Relaxed point defects in LiK3Si4 (P213)

Each is one defect in a periodic cell, named by the atoms that it adds and removes. Nearby atoms may have rearranged, and its site needn't be the most stable one. Unless it was free, the lattice is the bulk crystal's, which may come from another functional.

One Si vacancy (K24Li8Si31, charge -2), relaxed in r2SCAN+rVV10:
63
Lattice="12.2884 0 0 0 12.2884 0 0 0 12.2884" pbc="T T T"
Li 5.944 6.269 0.164
Si 2.236 1.444 0.267
K 8.688 1.808 0.361
K 8.858 8.252 0.612
Si 3.464 7.305 0.745
Si 5.428 8.657 1.127
Si 0.159 2.209 1.296
K 0.35 8.591 1.832
K 5.225 3.362 1.931
K 4.641 11.965 1.861
Li 10.707 4.131 2.078
Si 1.427 0.382 2.301
Si 4.894 6.841 2.649
Si 3.565 8.818 2.586
K 10.377 11.701 2.616
K 1.926 5.264 3.368
Si 7.306 0.724 3.458
Si 8.766 2.603 3.545
K 7.838 5.769 3.576
Si 9.984 8.399 3.898
Li 2.224 10.821 4.018
Si 11.056 6.261 4.051
K 6.739 9.568 4.071
K 11.918 2.134 4.571
Si 6.811 2.615 4.899
Si 12.068 8.247 5.054
K 3.378 1.896 5.311
Si 8.676 1.136 5.406
K 3.51 7.861 5.771
Li 6.302 0.129 5.927
Si 10.04 7.287 6.023
Li 0.144 5.911 6.306
Si 4.022 11.042 6.324
K 9.922 10.578 6.465
K 9.55 4.069 6.753
Si 2.644 4.882 6.828
Si 0.738 3.467 7.334
Si 6.002 10.022 7.306
K 5.775 3.484 7.896
Li 8.047 8.056 8.065
K 0.62 8.85 8.255
Si 5.059 12.055 8.288
Si 3.902 9.965 8.452
K 1.841 0.35 8.633
Si 1.154 5.447 8.66
K 8.271 0.596 8.843
Si 2.594 3.573 8.819
K 4.105 6.723 9.587
Si 9.671 9.674 9.666
Si 11.232 11.483 9.665
K 10.587 6.479 9.872
Si 8.476 3.87 9.995
Si 7.325 5.964 10.062
K 11.703 2.559 10.312
K 6.486 9.93 10.593
Li 4.01 2.267 10.816
Si 6.363 3.976 11.103
Si 11.493 9.657 11.221
Si 9.688 11.232 11.494
K 2.583 10.33 11.692
K 1.814 4.693 11.951
Si 8.331 5.03 12.085
Li 12.282 12.224 12.267

One Si vacancy (K24Li8Si31, charge -4), relaxed in r2SCAN+rVV10:
63
Lattice="12.2884 0 0 0 12.2884 0 0 0 12.2884" pbc="T T T"
Si 2.077 1.31 0.214
Li 5.976 6.34 0.172
K 8.553 1.722 0.335
K 8.828 8.23 0.6
Si 3.531 7.266 0.784
Si 5.409 8.786 1.068
Si 12.214 1.941 1.191
K 0.346 8.577 1.762
Li 10.685 4.067 1.906
K 5.419 3.463 1.992
K 4.524 12.08 2.011
Si 1.187 0.088 2.109
Si 5.053 6.931 2.636
Si 3.592 8.82 2.592
K 10.279 11.655 2.59
Si 7.317 0.762 3.526
Si 8.817 2.601 3.548
K 2.031 5.515 3.456
K 7.908 5.76 3.664
Si 10.017 8.357 3.915
K 6.779 9.635 4.013
Li 2.11 10.754 4.049
Si 11.108 6.238 4.104
K 12.055 2.227 4.463
Si 6.912 2.645 4.987
Si 12.111 8.261 5.048
Si 8.789 1.153 5.427
K 3.466 1.999 5.43
K 3.705 7.847 5.779
Li 6.353 0.155 5.928
Si 10.108 7.32 6.082
Si 4.023 11.075 6.215
Li 0.178 5.944 6.369
K 9.983 10.599 6.439
K 9.636 4.069 6.791
Si 2.654 4.969 6.924
Si 5.996 10.079 7.25
Si 0.773 3.507 7.337
K 5.777 3.604 7.921
Li 8.122 8.028 8.052
Si 5 12.118 8.192
K 0.622 8.811 8.251
Si 3.879 10.016 8.356
K 1.771 0.348 8.561
K 8.208 0.613 8.85
Si 1.127 5.429 8.775
Si 2.597 3.578 8.868
Si 9.626 9.627 9.603
Si 11.173 11.45 9.598
K 4.07 6.751 9.674
Si 8.426 3.892 10.019
K 10.607 6.446 10.033
Si 7.325 6.017 10.112
K 11.669 2.546 10.284
K 6.449 10.019 10.536
Li 4.01 2.121 10.894
Si 6.309 4.008 11.107
Si 11.451 9.611 11.143
Si 9.627 11.167 11.428
K 2.611 10.308 11.681
K 1.834 4.576 12.111
Si 8.297 4.999 12.128
Li 12.144 12.053 12.103

One Si vacancy (K24Li8Si31, charge -1, atomic moments summing to 1 μB), relaxed in r2SCAN+rVV10:
63
Lattice="12.2884 0 0 0 12.2884 0 0 0 12.2884" pbc="T T T"
Si 2.037 1.168 0.106
Li 5.944 6.365 0.18
K 8.432 1.682 0.312
K 8.76 8.222 0.658
Si 3.487 7.284 0.821
Si 5.334 8.838 1.035
Si 0.069 2.025 1.141
K 0.325 8.578 1.776
Li 10.462 4.101 1.878
Si 1.167 0.123 2.063
K 5.547 3.572 2.138
K 4.458 12.095 2.112
Si 5.075 7.013 2.623
Si 3.561 8.849 2.611
K 10.227 11.661 2.608
Si 7.259 0.817 3.503
Si 8.806 2.623 3.518
K 2.114 5.584 3.552
K 7.843 5.811 3.891
Si 10.022 8.362 3.905
Si 11.117 6.236 4.036
K 6.784 9.694 3.998
Li 2.073 10.629 4.12
K 12.066 2.322 4.392
Si 12.132 8.231 5.022
Si 7.007 2.634 5.073
Si 8.853 1.073 5.314
K 3.553 2.127 5.516
K 3.795 7.879 5.802
Li 6.371 0.177 5.933
Si 10.133 7.254 6.031
Si 4.024 11.137 6.264
Li 0.185 5.921 6.376
K 9.974 10.53 6.444
K 9.689 3.998 6.809
Si 2.646 5.062 7.016
Si 0.829 3.487 7.28
Si 6.011 10.139 7.28
K 5.803 3.75 7.899
Li 8.029 8.033 8.083
K 0.656 8.739 8.247
Si 5.008 12.155 8.247
Si 3.89 10.039 8.386
K 1.724 0.318 8.477
K 8.276 0.628 8.732
Si 2.625 3.526 8.835
Si 1.076 5.32 8.851
Si 9.616 9.609 9.627
Si 11.177 11.404 9.6
K 4.039 6.799 9.683
Si 8.382 3.853 10.036
K 10.554 6.429 9.986
Si 7.295 5.984 10.141
K 11.649 2.575 10.223
Li 4.11 1.957 10.574
K 6.45 10.074 10.558
Si 6.266 4.011 11.149
Si 11.432 9.574 11.164
Si 9.619 11.152 11.435
K 2.588 10.218 11.633
Li 12.038 12.021 12.038
K 2.194 4.438 12.091
Si 8.273 4.976 12.148

One Si vacancy (K24Li8Si31, charge -3, atomic moments summing to 0.3 μB), relaxed in r2SCAN+rVV10:
63
Lattice="12.2884 0 0 0 12.2884 0 0 0 12.2884" pbc="T T T"
Li 5.946 6.304 0.162
Si 2.12 1.433 0.25
K 8.523 1.734 0.312
K 8.846 8.241 0.592
Si 3.476 7.27 0.754
Si 5.398 8.7 1.08
Si 12.268 2.074 1.273
K 0.335 8.595 1.793
K 4.606 12.035 1.835
K 5.368 3.387 1.931
Li 10.656 4.143 1.967
Si 1.305 0.297 2.256
Si 4.961 6.879 2.631
Si 3.561 8.812 2.578
K 10.313 11.698 2.605
K 1.963 5.407 3.392
Si 7.281 0.756 3.486
Si 8.75 2.621 3.526
K 7.836 5.78 3.695
Si 10.006 8.355 3.906
K 6.765 9.627 3.997
Li 2.222 10.807 4.008
Si 11.062 6.213 4.078
K 11.925 2.246 4.53
Si 6.855 2.628 4.974
Si 12.099 8.204 5.043
Si 8.726 1.143 5.394
K 3.404 1.899 5.384
K 3.64 7.827 5.762
Li 6.335 0.129 5.904
Si 10.076 7.283 6.056
Si 4.044 11.008 6.213
Li 0.162 5.889 6.333
K 9.984 10.583 6.451
K 9.596 4.048 6.813
Si 2.657 4.911 6.892
Si 6.012 10.022 7.249
Si 0.784 3.431 7.338
K 5.766 3.481 7.935
Li 8.067 8.071 8.099
K 0.654 8.807 8.232
Si 5.042 12.08 8.164
Si 3.905 9.993 8.38
K 1.861 0.345 8.692
Si 1.125 5.394 8.709
K 8.234 0.608 8.866
Si 2.615 3.556 8.867
K 4.087 6.75 9.638
Si 9.677 9.65 9.649
Si 11.241 11.456 9.615
Si 8.428 3.889 10.008
K 10.604 6.458 9.991
Si 7.34 6.026 10.086
K 11.661 2.535 10.306
K 6.468 10.139 10.593
Li 4.103 2.189 10.981
Si 6.311 4.036 11.083
Si 11.529 9.626 11.163
Si 9.72 11.199 11.472
K 2.639 10.35 11.689
K 1.756 4.664 12.017
Si 8.288 5.02 12.108
Li 12.238 12.143 12.198

One interstitial Si atom (K24Li8Si33, charge +2), loosely relaxed in r2SCAN+rVV10:
65
Lattice="12.2884 0 0 0 12.2884 0 0 0 12.2884" pbc="T T T"
Li 5.824 6.42 0.137
K 8.406 1.694 0.327
K 8.6 8.345 0.587
Si 2.177 0.538 0.746
Si 3.367 7.189 0.795
Si 5.077 8.935 0.917
Si 0.192 1.667 1.386
K 0.047 7.76 1.393
Si 1.544 10.706 1.779
Li 9.855 4.646 2.009
K 5.646 3.622 2.167
Si 2.458 2.247 2.338
Si 3.182 8.914 2.391
Si 4.968 7.293 2.637
K 10.295 11.571 2.634
K 4.631 11.896 2.641
Si 1.305 0.36 3.066
Si 7.378 0.869 3.497
Si 8.757 2.78 3.518
K 2.144 5.566 3.578
Si 10.019 8.33 3.831
K 6.93 9.735 3.961
Si 11.08 6.193 4.056
K 7.676 5.961 4.17
K 11.861 2.845 4.386
Li 1.9 10.197 4.564
Si 12.162 8.221 4.864
Si 6.975 2.653 5.09
Si 8.929 1.233 5.31
K 3.602 2.147 5.589
K 3.88 7.805 5.763
Li 6.448 0.211 5.901
Si 10.188 7.322 6.013
Si 4.114 11.106 6.076
K 10.125 10.646 6.345
Li 0.178 5.912 6.379
K 9.666 4.059 6.915
Si 2.594 5.056 7.007
Si 6.044 10.116 7.168
Si 0.784 3.473 7.297
K 5.871 4.258 7.712
Li 8.08 8.192 7.905
K 1.629 0.254 7.959
Si 4.98 12.089 8.125
K 0.591 8.646 8.174
Si 3.877 9.979 8.172
K 8.306 0.649 8.683
Si 2.659 3.428 8.743
Si 1.116 5.243 8.919
Si 9.616 9.705 9.509
K 3.99 6.81 9.635
Si 11.301 11.386 9.604
Li 4.666 1.967 9.79
K 10.496 6.43 9.879
Si 8.307 3.901 10.074
Si 7.249 6.066 10.166
K 11.647 2.504 10.296
K 6.443 10.053 10.444
Si 6.159 4.079 11.112
Si 11.343 9.479 11.103
K 2.527 9.96 11.134
Si 9.648 11.193 11.374
K 2.604 4.107 11.937
Li 12.091 11.758 12.088
Si 8.151 5.041 12.171

One interstitial Si atom (K24Li8Si33, charge +4), relaxed in r2SCAN+rVV10:
65
Lattice="12.2884 0 0 0 12.2884 0 0 0 12.2884" pbc="T T T"
K 9.009 1.894 0.045
Si 2.179 1.483 0.101
Si 4.16 7.871 0.501
K 8.891 7.807 0.901
Si 0.165 2.415 1.096
Si 7.42 10.996 1.284
Si 5.606 9.527 1.38
K 5.53 3.29 1.616
K 0.563 8.398 1.76
Li 10.574 4.315 1.865
Si 1.226 0.474 2.124
Si 2.277 2.604 2.201
Si 5.53 7.315 2.401
Si 7.488 0.531 2.736
Si 3.802 8.948 2.716
K 10.623 11.405 2.727
K 4.213 12.216 2.902
Si 8.816 2.343 3.313
K 2.289 5.642 3.583
K 7.913 5.579 3.915
Si 10.092 8.358 3.931
Si 11.174 6.228 4.047
Si 6.601 1.963 4.396
K 11.986 2.495 4.359
K 7.053 9.552 4.479
Li 1.868 10.232 4.543
Si 8.521 0.621 4.952
Si 12.208 8.217 5.023
K 3.195 2.023 5.51
K 3.834 7.834 5.87
Li 6.1 0.06 6.131
Si 10.206 7.255 6.054
Si 3.779 11.126 6.322
Li 0.224 5.909 6.351
K 9.743 3.868 6.663
K 10.074 10.537 6.688
Si 2.633 4.968 6.888
Si 0.762 3.493 7.296
Si 5.731 10.137 7.404
K 5.77 3.626 7.536
Li 8.09 7.848 7.985
Si 4.686 12.142 8.345
K 0.549 8.681 8.391
Si 3.584 10.033 8.434
K 1.406 0.359 8.655
Si 2.626 3.51 8.769
Si 1.159 5.377 8.76
K 7.769 0.596 8.992
K 4.091 6.736 9.38
Si 8.372 3.874 9.692
Si 7.284 5.988 9.913
K 10.555 6.449 9.854
Si 9.466 9.606 9.934
K 11.65 2.923 10.217
Li 4.161 1.989 10.322
Si 10.542 11.813 10.322
K 6.206 9.368 10.407
Si 6.285 3.96 10.828
Si 11.101 9.895 11.664
K 2.876 10.674 11.695
Si 8.308 4.902 11.844
Si 8.886 10.918 11.758
K 2.456 4.78 11.911
Li 12.274 0.049 12.21
Li 6.083 6.153 12.259

One interstitial Si atom (K24Li8Si33, charge -2), relaxed in r2SCAN+rVV10:
65
Lattice="12.2884 0 0 0 12.2884 0 0 0 12.2884" pbc="T T T"
Si 1.847 0.859 0.017
Si 4.168 1.219 0.123
K 7.631 1.604 0.241
Li 5.981 6.336 0.23
K 8.672 8.347 0.491
Si 3.496 7.078 0.841
Si 5.29 8.674 1.196
Si 0.288 2.264 1.334
K 0.226 8.147 1.607
Li 10.398 3.841 1.699
Si 2.619 2.001 2.074
K 5.548 3.51 2.144
Si 1.079 0.151 2.281
Si 3.403 8.62 2.638
K 10.164 11.659 2.577
Si 4.968 6.832 2.746
K 4.405 11.701 2.748
Si 8.808 2.517 3.439
K 2.006 5.209 3.361
K 7.993 5.744 3.525
Si 7.28 0.714 3.582
Si 10.047 8.363 3.86
Si 11.165 6.253 4.094
Li 1.61 10.32 4.066
K 6.822 9.474 4.152
K 12.062 2.273 4.554
Si 12.145 8.287 4.996
Si 7.041 2.623 5.052
Si 8.897 1.114 5.35
K 3.582 2.034 5.551
K 3.59 7.937 5.832
Li 6.424 0.118 5.955
Si 10.136 7.336 6.029
Si 4.058 11.089 6.277
Li 0.228 5.979 6.365
K 10.089 10.6 6.449
K 9.733 4.056 6.745
Si 2.625 5.024 6.777
Si 0.841 3.504 7.398
Si 6.015 10.093 7.373
K 5.961 4.419 7.6
Si 5.061 12.178 8.195
Li 7.931 8.238 8.271
K 0.666 8.922 8.266
Si 3.891 10.118 8.467
K 8.309 0.723 8.681
Si 2.847 3.631 8.671
Si 1.304 5.442 8.777
K 1.934 0.458 9.003
Si 11.203 11.505 9.637
K 4.153 6.94 9.729
Si 9.538 9.787 9.659
K 10.658 6.546 9.809
Si 8.377 3.952 9.938
Li 4.709 2.194 10.087
Si 7.475 6.177 10.132
K 11.559 2.632 10.381
K 6.196 10.621 10.903
Si 6.246 4.275 10.981
Si 11.351 9.692 11.212
Si 9.594 11.358 11.446
K 2.611 10.137 11.837
K 2.578 4.182 11.873
Si 8.325 4.991 12.09
Li 11.975 12.111 12.173

One interstitial Si atom (K24Li8Si33, charge +1, atomic moments summing to 0.3 μB), loosely relaxed in r2SCAN+rVV10:
65
Lattice="12.2884 0 0 0 12.2884 0 0 0 12.2884" pbc="T T T"
Li 5.854 6.4 0.131
K 8.48 1.694 0.348
K 8.62 8.327 0.577
Si 2.246 0.6 0.674
Si 3.397 7.191 0.75
Si 5.15 8.885 0.909
Si 0.214 1.639 1.413
K 0.085 7.857 1.446
Si 1.507 10.814 1.764
Li 9.857 4.658 2.03
K 5.6 3.605 2.145
Si 2.394 2.303 2.337
Si 3.226 8.942 2.328
Si 4.939 7.24 2.633
K 4.619 11.913 2.613
K 10.355 11.563 2.666
Si 1.314 0.391 3.183
Si 7.385 0.861 3.485
Si 8.736 2.793 3.53
K 2.124 5.558 3.542
Si 9.99 8.331 3.863
K 6.879 9.722 3.935
Si 11.057 6.197 4.074
K 7.631 5.962 4.202
K 11.852 2.827 4.393
Li 1.811 10.288 4.441
Si 12.136 8.226 4.891
Si 6.93 2.641 5.067
Si 8.897 1.246 5.323
K 3.541 2.126 5.548
K 3.775 7.848 5.716
Li 6.436 0.204 5.893
Si 10.171 7.315 6.041
Si 4.122 11.097 6.07
K 10.135 10.667 6.342
Li 0.178 5.919 6.382
K 9.653 4.058 6.911
Si 2.594 5.046 7.003
Si 6.052 10.114 7.169
Si 0.762 3.485 7.309
K 5.845 4.111 7.76
K 1.614 0.241 7.899
Li 8.07 8.203 7.91
Si 4.984 12.092 8.117
K 0.616 8.655 8.195
Si 3.885 9.979 8.173
K 8.307 0.645 8.696
Si 2.645 3.416 8.739
Si 1.129 5.252 8.924
Si 9.622 9.702 9.51
K 4.021 6.812 9.618
Si 11.301 11.391 9.602
Li 4.542 1.859 9.899
K 10.505 6.431 9.867
Si 8.358 3.864 10.073
Si 7.269 6.009 10.137
K 11.702 2.497 10.341
K 6.446 10.102 10.457
Si 6.205 4.023 11.108
Si 11.362 9.479 11.094
K 2.603 10.036 11.183
Si 9.667 11.184 11.381
K 2.635 4.091 11.941
Li 12.14 11.765 12.08
Si 8.179 5.021 12.159

One interstitial Si atom (K24Li8Si33, charge +3, atomic moments summing to 0.3 μB), relaxed in r2SCAN+rVV10:
65
Lattice="12.2884 0 0 0 12.2884 0 0 0 12.2884" pbc="T T T"
Si 2.171 1.478 0.093
K 8.952 1.867 0.055
Si 4.097 7.857 0.505
K 8.892 7.829 0.902
Si 0.16 2.409 1.089
Si 5.639 9.441 1.387
Si 7.491 10.932 1.352
K 5.54 3.324 1.639
K 0.535 8.4 1.749
Li 10.546 4.283 1.905
Si 1.222 0.461 2.107
Si 2.271 2.593 2.198
Si 5.48 7.271 2.424
Si 3.766 8.94 2.679
K 10.602 11.4 2.74
Si 7.504 0.499 2.835
K 4.243 12.204 2.842
Si 8.786 2.384 3.324
K 2.315 5.655 3.564
K 7.895 5.61 3.924
Si 10.09 8.349 3.942
Si 11.177 6.224 4.054
Si 6.617 2.036 4.419
K 11.97 2.454 4.359
K 7.052 9.555 4.457
Li 1.892 10.207 4.516
Si 8.556 0.679 5.003
Si 12.209 8.219 5.032
K 3.22 2.036 5.491
K 3.859 7.84 5.85
Li 6.121 0.075 6.095
Si 10.211 7.249 6.064
Si 3.783 11.138 6.311
Li 0.228 5.91 6.352
K 9.724 3.833 6.642
K 10.076 10.552 6.668
Si 2.637 4.981 6.896
Si 0.769 3.494 7.282
Si 5.735 10.151 7.395
K 5.774 3.622 7.536
Li 8.113 7.877 8.012
Si 4.688 12.149 8.334
K 0.52 8.701 8.435
Si 3.585 10.039 8.422
K 1.403 0.353 8.651
Si 2.626 3.51 8.764
Si 1.147 5.369 8.761
K 7.789 0.586 8.963
K 4.081 6.762 9.396
Si 8.366 3.879 9.697
Si 7.271 5.991 9.91
K 10.548 6.462 9.882
Si 9.474 9.639 9.897
K 11.634 2.901 10.207
Si 10.562 11.803 10.246
Li 4.157 1.988 10.316
K 6.214 9.434 10.434
Si 6.273 3.966 10.827
Si 11.154 9.866 11.604
K 2.843 10.651 11.703
Si 8.288 4.908 11.847
Si 8.988 10.909 11.792
K 2.464 4.774 11.915
Li 12.233 0.029 12.195
Li 6.065 6.189 12.27

One interstitial Si atom (K24Li8Si33, charge -1, atomic moments summing to 0.4 μB), relaxed in r2SCAN+rVV10:
65
Lattice="12.2884 0 0 0 12.2884 0 0 0 12.2884" pbc="T T T"
Si 1.837 0.859 0.079
Si 4.136 1.215 0.093
K 7.667 1.609 0.234
Li 5.988 6.345 0.234
K 8.681 8.337 0.519
Si 3.503 7.073 0.844
Si 5.286 8.682 1.193
Si 0.312 2.28 1.299
K 0.224 8.113 1.591
Li 10.36 3.912 1.713
Si 2.588 1.993 2.078
K 5.569 3.519 2.128
Si 1.089 0.135 2.288
Si 3.399 8.618 2.638
K 10.143 11.625 2.596
Si 4.979 6.845 2.747
K 4.412 11.687 2.771
Si 8.805 2.519 3.43
K 2.039 5.267 3.394
Si 7.275 0.714 3.572
K 7.985 5.753 3.56
Si 10.053 8.356 3.849
Si 11.166 6.241 4.076
Li 1.623 10.262 4.083
K 6.826 9.468 4.167
K 12.04 2.279 4.534
Si 7.043 2.622 5.047
Si 12.155 8.267 4.981
Si 8.894 1.103 5.334
K 3.606 2.048 5.572
K 3.612 7.945 5.845
Li 6.422 0.122 5.961
Si 10.142 7.319 6.012
Si 4.041 11.106 6.309
Li 0.229 5.973 6.362
K 10.064 10.573 6.453
K 9.728 4.053 6.744
Si 2.632 5.029 6.781
Si 0.845 3.503 7.38
Si 6.01 10.112 7.387
K 5.97 4.427 7.597
Si 5.058 12.192 8.221
Li 7.917 8.231 8.277
K 0.673 8.919 8.259
Si 3.893 10.125 8.493
K 8.305 0.738 8.673
Si 2.843 3.627 8.667
Si 1.3 5.438 8.772
K 1.901 0.459 8.934
Si 11.186 11.523 9.642
K 4.158 6.936 9.724
Si 9.549 9.789 9.673
K 10.653 6.549 9.797
Si 8.382 3.953 9.94
Li 4.72 2.228 10.056
Si 7.478 6.176 10.144
K 11.546 2.674 10.337
K 6.226 10.586 10.896
Si 6.258 4.277 10.989
Si 11.356 9.7 11.219
Si 9.583 11.356 11.454
K 2.61 10.088 11.821
K 2.581 4.204 11.852
Si 8.337 4.99 12.095
Li 11.944 12.069 12.182

K in place of one Si atom (K25Li8Si31, charge +3), relaxed in r2SCAN+rVV10:
64
Lattice="12.2884 0 0 0 12.2884 0 0 0 12.2884" pbc="T T T"
K 8.016 1.641 0.244
Li 5.94 6.404 0.321
K 8.701 8.242 0.73
Si 3.504 7.095 1.026
Si 0.273 2.003 1.054
Si 5.227 8.808 1.204
Li 9.996 4.392 1.824
K 0.253 8.213 1.787
Si 1.198 0.06 1.997
K 5.555 3.626 2.232
Si 2.243 2.085 2.263
K 10.081 11.572 2.627
Si 5.099 6.995 2.823
Si 3.443 8.693 2.768
K 4.39 11.802 2.816
Si 8.777 2.609 3.428
Si 7.208 0.846 3.547
K 2.164 5.522 3.71
K 7.888 5.837 3.97
Si 10.05 8.353 3.973
Si 11.139 6.228 4.134
K 6.853 9.617 4.163
K 11.888 2.708 4.365
Li 1.879 10.016 4.459
Si 7.108 2.671 5.143
Si 12.153 8.226 5.108
Si 8.923 1.096 5.259
K 3.759 2.239 5.653
Li 6.428 0.191 5.984
K 3.846 7.907 5.991
Si 10.148 7.274 6.116
Si 4.032 11.153 6.302
Li 0.198 5.928 6.476
K 10.011 10.561 6.477
K 9.73 3.989 6.866
Si 2.674 5.083 7.117
Si 0.89 3.465 7.249
K 6.038 4.925 7.386
Si 5.953 10.171 7.407
K 1.28 0.18 7.508
Li 8.099 8.137 8.106
Si 4.999 12.244 8.253
K 0.635 8.679 8.386
Si 3.794 10.203 8.512
K 8.328 0.609 8.665
Si 2.686 3.392 8.808
Si 1.108 5.198 8.934
Li 5.224 2.456 9.344
Si 9.719 9.694 9.646
K 3.979 6.859 9.823
Si 11.337 11.463 9.764
Si 8.113 3.904 9.91
K 10.52 6.437 9.988
K 11.371 2.648 10.152
Si 7.26 6.144 10.226
K 6.456 9.945 10.633
K 2.841 0.724 10.805
Si 6.078 4.217 11.156
Si 11.354 9.607 11.343
Si 9.562 11.25 11.42
K 2.419 9.732 11.775
K 2.395 4.399 11.996
Si 8.219 4.93 12.078
Li 11.83 11.987 12.238

Li in place of one Si atom (K24Li9Si31, charge +1), relaxed in r2SCAN+rVV10:
64
Lattice="12.2884 0 0 0 12.2884 0 0 0 12.2884" pbc="T T T"
Si 2.128 1.068 0.108
Li 5.939 6.345 0.249
K 8.579 1.827 0.258
K 8.534 8.359 0.681
Si 3.469 7.075 0.84
Si 0.111 2.094 1.113
Si 5.158 8.771 1.179
K 0.064 7.669 1.354
Li 10.399 4.207 1.937
Si 1.04 0.081 2.055
K 5.46 3.456 2.053
Si 2.247 2.145 2.236
K 10.119 11.616 2.529
Si 3.25 8.645 2.595
Si 4.931 6.964 2.771
K 4.249 11.814 2.795
Si 7.237 0.814 3.447
Si 8.776 2.636 3.429
K 2.122 5.352 3.625
Li 1.222 10.076 3.569
K 7.829 5.806 3.72
Si 10.092 8.328 3.803
Si 11.092 6.159 4.094
K 6.851 9.614 4.209
K 12.007 2.279 4.415
Si 7.015 2.647 5.02
Si 12.177 8.145 4.968
Si 8.876 1.098 5.217
K 3.625 2.065 5.599
K 3.625 8.056 5.831
Li 6.57 0.229 6.018
Si 10.095 7.331 5.987
K 10.272 10.638 6.27
Li 0.226 5.937 6.392
Si 4.501 11.097 6.484
K 9.731 4.037 6.69
Si 2.739 5.119 7
Si 0.924 3.518 7.22
K 5.911 3.985 7.808
Si 6.429 10.255 7.784
Li 7.629 7.747 7.886
K 0.878 8.795 8.227
Si 5.235 12.275 8.446
K 1.908 0.306 8.646
Si 4.189 10.112 8.641
K 8.446 0.964 8.655
Si 2.721 3.545 8.776
Si 1.161 5.335 8.826
Li 8.867 10.106 9.337
Si 11.224 11.276 9.482
K 10.559 6.61 9.695
K 4.114 6.867 9.754
Si 8.509 4.013 9.999
K 11.702 2.641 10.103
Si 7.361 6.111 10.127
Li 4.406 2.052 10.312
Si 6.386 4.103 11.097
Si 11.176 9.621 11.068
K 6.144 10.966 11.294
Si 9.549 11.177 11.491
K 2.431 10.045 11.763
K 2.301 4.322 11.957
Li 11.993 12.158 11.965
Si 8.374 5.12 12.112

Li in place of one Si atom (K24Li9Si31, charge +3), relaxed in r2SCAN+rVV10:
64
Lattice="12.2884 0 0 0 12.2884 0 0 0 12.2884" pbc="T T T"
Si 2.041 1.174 0.099
K 7.691 1.47 0.27
Li 5.936 6.434 0.327
K 8.702 8.363 0.791
Si 0.179 2.247 1.03
Si 3.508 7.187 1.062
Si 5.261 8.865 1.268
Li 10.032 3.723 1.405
K 0.289 8.091 1.859
Si 2.18 2.279 2.133
K 5.523 3.619 2.253
K 10.242 11.638 2.631
K 4.204 11.932 2.697
Si 5.152 7.018 2.826
Si 3.49 8.73 2.857
Si 8.741 2.497 3.375
Si 7.192 0.731 3.599
K 8.078 5.773 3.727
K 2.246 5.591 3.873
Si 10.086 8.411 4.059
K 11.827 2.963 4.239
K 6.836 9.665 4.199
Si 11.24 6.338 4.3
Li 2.1 9.703 4.876
Si 7.09 2.668 5.074
Si 8.915 1.089 5.29
Si 12.128 8.387 5.299
K 3.682 2.249 5.64
Li 6.342 0.259 6.013
K 4.336 7.712 6.133
Si 10.149 7.334 6.22
Si 3.948 11.214 6.317
Li 0.213 5.984 6.6
K 9.608 10.483 6.639
K 0.739 0.023 6.885
K 9.683 4.074 6.927
Si 0.856 3.458 7.169
Si 2.741 4.973 7.336
Si 5.871 10.312 7.495
K 5.965 4.191 7.763
Si 4.839 0.068 8.281
Li 8.319 7.826 8.34
K 0.625 8.615 8.549
Si 3.671 10.263 8.511
K 8.235 0.697 8.733
Si 2.454 3.145 8.88
Si 1.011 5.062 8.992
Si 11.322 11.363 9.639
Li 2.493 0.401 9.718
K 4.061 6.989 9.82
Si 9.739 9.606 9.848
Li 4.682 2.188 9.988
K 11.459 2.482 10.045
Si 8.303 3.878 10.151
Si 7.321 6.066 10.275
K 10.649 6.381 10.436
K 6.445 10.05 10.663
Si 6.134 4.147 11.158
Si 9.66 11.391 11.422
Si 11.46 9.759 11.479
K 2.563 10.028 11.846
K 2.648 4.51 11.857
Li 12.04 12.247 11.905
Si 8.123 4.956 12.283

Li in place of one Si atom (K24Li9Si31, charge +2, atomic moments summing to 0.3 μB), relaxed in r2SCAN+rVV10:
64
Lattice="12.2884 0 0 0 12.2884 0 0 0 12.2884" pbc="T T T"
Si 8.143 4.963 0.005
Si 2.213 1.103 0.177
K 7.728 1.474 0.282
Li 5.943 6.407 0.316
K 8.702 8.395 0.777
Si 3.51 7.149 1.034
Si 0.186 2.211 1.072
Si 5.26 8.824 1.26
Li 10.131 3.695 1.35
K 0.294 8.147 1.854
Si 2.131 2.115 2.248
K 5.447 3.557 2.211
K 10.333 11.744 2.64
K 4.225 11.88 2.679
Si 5.14 6.969 2.812
Si 3.487 8.684 2.842
Si 8.732 2.522 3.375
Si 7.189 0.748 3.603
K 8.081 5.77 3.673
K 2.202 5.546 3.786
Si 10.051 8.451 4.029
K 11.815 2.995 4.231
K 6.819 9.68 4.177
Si 11.228 6.389 4.262
Li 2.102 9.709 4.859
Si 7.068 2.698 5.06
Si 8.897 1.123 5.3
Si 12.094 8.443 5.263
K 3.643 2.254 5.584
Li 6.328 0.291 6.021
K 4.367 7.716 6.12
Si 10.132 7.363 6.184
Si 3.938 11.227 6.306
Li 0.227 6.023 6.54
K 9.575 10.504 6.636
K 0.768 0.056 6.913
K 9.669 4.107 6.944
Si 0.829 3.487 7.177
Si 2.695 5.017 7.192
Si 5.865 10.349 7.484
K 5.896 4.043 7.828
Si 4.795 0.095 8.283
Li 8.384 7.788 8.357
K 0.604 8.645 8.514
Si 3.668 10.259 8.495
K 8.23 0.693 8.767
Si 2.52 3.261 8.823
Si 1.038 5.143 8.936
Si 11.335 11.386 9.66
Li 2.492 0.471 9.787
K 4.009 6.863 9.819
Si 9.74 9.624 9.84
K 11.553 2.503 10.1
Li 4.537 2.175 10.227
Si 8.348 3.874 10.17
Si 7.343 6.053 10.262
K 10.697 6.375 10.507
K 6.437 9.997 10.636
Si 6.169 4.134 11.159
Si 9.684 11.386 11.444
Si 11.474 9.75 11.458
K 2.582 10.02 11.819
K 2.434 4.424 11.941
Li 12.144 12.228 11.975
